Relaxed structures: F-43m GaP(110) on Fdd2 Au2O3(010)

4 cells of GaP(110) on 4 of Au2O3(010), with [1-10] along [10-3]; the film is strained by +2.1% and −4.9% in the plane and +1.6% along its normal. The learned potential PET-MAD placed the film on the substrate, for up to three pairs of terminations. DFT then relaxed up to 6 Å on each side of the interface, with the rest of the substrate held and the rest of the film rigid, and the same atoms of each slab alone.

The interface (56 Au, 40 Ga, 84 O and 40 P atoms), relaxed in r2SCAN+rVV10:
220
Lattice="-5.7702 5.271 0 -9.617 -5.271 0 0 0 53.76" pbc="T T F"
O -10.448 -2.609 6.525
O -6.601 -2.609 6.525
O -8.524 2.662 6.525
O -4.677 2.662 6.525
Au -9.054 -3.88 7.039
Au -10.978 1.391 7.039
Au -7.131 1.391 7.039
Au -3.284 1.391 7.039
O -13.468 -0.004 7.305
O -9.621 -0.004 7.305
O -5.774 -0.004 7.305
O -1.927 -0.004 7.305
Au -10.776 -1.423 8.043
Au -6.929 -1.423 8.043
Au -3.083 -1.423 8.043
Au -5.006 3.848 8.043
O -12.137 -2.818 8.665
O -8.29 -2.818 8.665
O -10.214 2.453 8.665
O -6.367 2.453 8.665
O -14.931 -0.183 9.68
O -11.084 -0.183 9.68
O -7.237 -0.183 9.68
O -3.391 -0.183 9.68
Au -7.742 -4.036 10.163
Au -9.665 1.235 10.163
Au -5.818 1.235 10.163
Au -1.972 1.235 10.163
O -10.333 -2.642 10.752
O -6.486 -2.642 10.752
O -8.409 2.629 10.752
O -4.562 2.629 10.752
Au -11.567 -1.234 11.324
Au -7.72 -1.234 11.324
Au -3.873 -1.234 11.324
Au -5.796 4.037 11.324
O -12.982 0.192 11.8
O -9.135 0.192 11.8
O -5.288 0.192 11.8
O -1.442 0.192 11.8
O -12.02 -2.444 12.899
O -8.173 -2.444 12.899
O -10.097 2.827 12.899
O -6.25 2.827 12.899
Au -10.6 -3.87 13.369
Au -12.524 1.401 13.369
Au -8.677 1.401 13.369
Au -4.83 1.401 13.369
O -15.127 0 13.957
O -11.28 0 13.957
O -7.433 0 13.957
O -3.586 0 13.957
Au -12.524 -1.401 14.545
Au -8.677 -1.401 14.545
Au -4.83 -1.401 14.545
Au -6.753 3.87 14.545
O -10.097 -2.827 15.015
O -6.25 -2.827 15.015
O -8.173 2.444 15.015
O -4.327 2.444 15.015
O -12.982 -0.192 16.114
O -9.135 -0.192 16.114
O -5.288 -0.192 16.114
O -1.442 -0.192 16.114
Au -9.639 -4.037 16.585
Au -11.562 1.234 16.585
Au -7.715 1.234 16.585
Au -3.868 1.234 16.585
O -12.242 -2.636 17.172
O -8.395 -2.636 17.172
O -10.318 2.635 17.172
O -6.472 2.635 17.172
Au -13.485 -1.234 17.76
Au -9.639 -1.234 17.76
Au -5.792 -1.234 17.76
Au -7.715 4.037 17.76
O -14.905 0.192 18.231
O -11.059 0.192 18.231
O -7.212 0.192 18.231
O -3.365 0.192 18.231
O -10.097 -2.444 19.329
O -6.25 -2.444 19.329
O -8.173 2.827 19.329
O -4.327 2.827 19.329
Au -8.677 -3.87 19.8
Au -10.6 1.401 19.8
Au -6.753 1.401 19.8
Au -2.907 1.401 19.8
O -13.203 0 20.388
O -9.357 0 20.388
O -5.51 0 20.388
O -1.663 0 20.388
Au -10.6 -1.401 20.976
Au -6.753 -1.401 20.976
Au -2.907 -1.401 20.976
Au -4.83 3.87 20.976
O -12.02 -2.827 21.446
O -8.173 -2.827 21.446
O -10.097 2.444 21.446
O -6.25 2.444 21.446
O -14.905 -0.192 22.545
O -11.059 -0.192 22.545
O -7.212 -0.192 22.545
O -3.365 -0.192 22.545
Au -7.735 -4.04 23.019
Au -9.621 1.226 23.007
Au -5.79 1.214 22.999
Au -1.964 1.247 23.03
O -8.373 2.627 23.548
O -6.493 -2.653 23.604
O -10.384 -2.605 23.647
O -4.548 2.617 23.559
Au -3.863 -1.288 24.149
Au -11.61 -1.195 24.224
Au -7.714 -1.242 24.161
Au -5.796 3.992 24.168
O -5.294 0.111 24.634
O -13.01 0.221 24.704
O -9.03 0.247 24.67
O -1.453 0.205 24.667
O -10.169 2.74 25.606
O -6.287 2.684 25.583
O -8.342 -2.394 25.663
O -12.137 -2.299 25.844
Au -4.93 1.298 26.21
Au -10.826 -3.892 26.321
Au -7.014 -3.82 26.302
Au -8.723 1.516 26.328
Au -9.712 -1.164 26.717
O -5.758 5.233 26.887
O -3.792 -0.068 27.118
Au -7.074 3.83 27.398
Au -5.172 -1.422 27.501
O -11.383 0.101 27.548
Au -12.887 -1.32 27.596
O -7.445 0.345 27.587
O -6.806 -2.639 27.843
O -4.592 2.407 27.811
O -8.51 2.6 27.944
O -10.547 -3.005 28.197
P -8.099 0.205 29.042
Ga -10.417 0.765 29.16
P -11.233 -3.665 29.484
Ga -3.912 1.981 29.548
Ga -7.369 -1.964 29.552
P -13.988 -0.959 29.641
Ga -6.678 4.687 29.557
P -5.064 -2.231 29.66
Ga -7.177 1.251 31.133
P -10.873 -0.262 31.318
Ga -10.467 -2.586 31.414
P -4.839 0.928 31.373
P -7.55 3.58 31.4
P -8.18 -2.979 31.458
Ga -4.045 -1.261 31.471
Ga -13.152 0.09 31.487
P -11.276 -3.638 33.333
P -4.969 -2.313 33.346
Ga -7.278 -1.918 33.337
P -14.084 -0.986 33.342
P -7.825 0.362 33.27
Ga -10.116 0.686 33.336
Ga -3.967 1.986 33.308
Ga -6.77 4.62 33.339
P -8.097 -2.962 35.279
Ga -10.4 -2.618 35.279
Ga -4.149 -1.3 35.279
P -10.982 -0.326 35.279
Ga -13.285 0.018 35.279
P -4.731 0.992 35.279
Ga -7.034 1.335 35.279
P -7.616 3.627 35.279
P -11.222 -3.62 37.232
P -4.971 -2.303 37.232
Ga -7.275 -1.959 37.232
P -14.107 -0.985 37.232
P -7.856 0.333 37.232
Ga -10.16 0.676 37.232
Ga -3.909 1.994 37.232
Ga -6.794 4.63 37.232
P -8.097 -2.962 39.184
Ga -10.4 -2.618 39.184
Ga -4.149 -1.3 39.184
P -10.982 -0.326 39.184
Ga -13.285 0.018 39.184
P -4.731 0.992 39.184
Ga -7.034 1.335 39.184
P -7.616 3.627 39.184
P -11.222 -3.62 41.136
P -4.971 -2.303 41.136
Ga -7.275 -1.959 41.137
P -14.107 -0.985 41.136
P -7.856 0.333 41.136
Ga -10.16 0.676 41.137
Ga -3.909 1.994 41.137
Ga -6.794 4.63 41.137
P -8.082 -2.941 43.104
Ga -10.391 -2.599 43.06
Ga -4.14 -1.281 43.06
P -10.968 -0.306 43.104
Ga -13.276 0.037 43.06
P -4.716 1.012 43.104
Ga -7.025 1.354 43.06
P -7.602 3.647 43.104
P -11.216 -3.616 45.011
P -4.965 -2.299 45.011
P -14.101 -0.981 45.011
P -7.85 0.337 45.011
Ga -7.273 -1.959 45.112
Ga -10.158 0.676 45.112
Ga -3.907 1.994 45.112
Ga -6.792 4.63 45.112
Ga -10.153 -2.329 46.616
Ga -3.902 -1.011 46.616
Ga -13.038 0.307 46.616
Ga -6.787 1.624 46.616
P -7.97 -2.823 47.212
P -10.855 -0.188 47.212
P -4.604 1.13 47.212
P -7.489 3.765 47.212

The strained slab of F-43m GaP(110) alone (40 Ga and 40 P atoms), relaxed in r2SCAN+rVV10:
80
Lattice="-5.7702 5.271 0 -9.617 -5.271 0 0 0 32" pbc="T T F"
P -11.04 -3.488 6.98
P -4.788 -2.171 6.98
P -13.925 -0.853 6.98
P -7.674 0.465 6.98
Ga -6.968 -1.673 7.586
Ga -0.717 -0.355 7.587
Ga -9.854 0.963 7.586
Ga -3.602 2.28 7.587
Ga -10.35 -2.627 9.081
Ga -4.099 -1.309 9.081
Ga -13.235 0.009 9.081
Ga -6.984 1.327 9.081
P -8.037 -2.964 9.183
P -10.923 -0.328 9.183
P -4.672 0.99 9.183
P -7.557 3.625 9.183
P -11.153 -3.604 11.094
P -4.902 -2.286 11.094
Ga -7.213 -1.944 11.14
P -14.039 -0.968 11.094
P -7.788 0.349 11.094
Ga -10.098 0.691 11.14
Ga -3.847 2.009 11.14
Ga -6.732 4.644 11.14
P -8.043 -2.963 13.07
Ga -10.347 -2.619 13.07
Ga -4.095 -1.301 13.07
P -10.928 -0.327 13.07
Ga -13.232 0.017 13.07
P -4.677 0.991 13.07
Ga -6.981 1.334 13.07
P -7.562 3.626 13.07
P -11.169 -3.621 15.023
P -4.918 -2.304 15.023
Ga -7.221 -1.96 15.023
P -14.054 -0.986 15.023
P -7.803 0.332 15.023
Ga -10.106 0.675 15.023
Ga -3.855 1.993 15.023
Ga -6.74 4.629 15.023
P -8.043 -2.963 16.975
Ga -10.347 -2.619 16.975
Ga -4.095 -1.301 16.975
P -10.928 -0.327 16.975
Ga -13.232 0.017 16.975
P -4.677 0.991 16.975
Ga -6.981 1.334 16.975
P -7.562 3.626 16.975
P -11.169 -3.621 18.927
P -4.918 -2.304 18.927
Ga -7.221 -1.96 18.928
P -14.054 -0.986 18.927
P -7.803 0.332 18.927
Ga -10.106 0.675 18.928
Ga -3.855 1.993 18.928
Ga -6.74 4.629 18.928
P -8.029 -2.942 20.895
Ga -10.337 -2.6 20.851
Ga -4.086 -1.282 20.851
P -10.914 -0.307 20.895
Ga -13.223 0.036 20.851
P -4.663 1.011 20.895
Ga -6.971 1.353 20.851
P -7.548 3.646 20.895
P -11.163 -3.617 22.802
P -4.912 -2.3 22.802
P -14.048 -0.982 22.802
P -7.797 0.336 22.802
Ga -7.219 -1.96 22.903
Ga -10.104 0.675 22.903
Ga -3.853 1.993 22.903
Ga -6.738 4.629 22.903
Ga -10.1 -2.33 24.407
Ga -3.849 -1.012 24.407
Ga -12.985 0.306 24.407
Ga -6.734 1.623 24.407
P -7.916 -2.824 25.003
P -10.801 -0.189 25.003
P -4.55 1.129 25.003
P -7.435 3.764 25.003
